Relaxed structures: Fm-3m Au(100) on Fm-3m MgO(100)

1 cell of Au(100) on 1 of MgO(100), with [01-1] along [011]; the film is strained by +1.8% and +1.8% in the plane and −3.3% along its normal. The learned potential PET-MAD placed the film on the substrate, for up to three pairs of terminations. DFT then relaxed up to 6 Å on each side of the interface, with the rest of the substrate held and the rest of the film rigid, and the same atoms of each slab alone.

The slab of Fm-3m MgO(100) alone (9 Mg and 9 O atoms), relaxed in r2SCAN+rVV10:
18
Lattice="2.9591 0 0 0 2.9591 0 0 0 30.24" pbc="T T F"
Mg 2.956 0 6.745
O 1.477 1.479 6.729
Mg 1.477 1.479 8.833
O 2.956 2.958 8.852
O 1.478 1.479 10.945
Mg 2.957 2.959 10.928
O 0 0 13.028
Mg 1.48 1.48 13.028
Mg 0 0 15.12
O 1.48 1.48 15.12
O 0 0 17.213
Mg 1.48 1.48 17.213
Mg 0.001 0 19.311
O 1.48 1.479 19.314
O 0.001 0 21.41
Mg 1.481 1.479 21.415
Mg 0.001 0 23.493
O 1.481 1.479 23.539
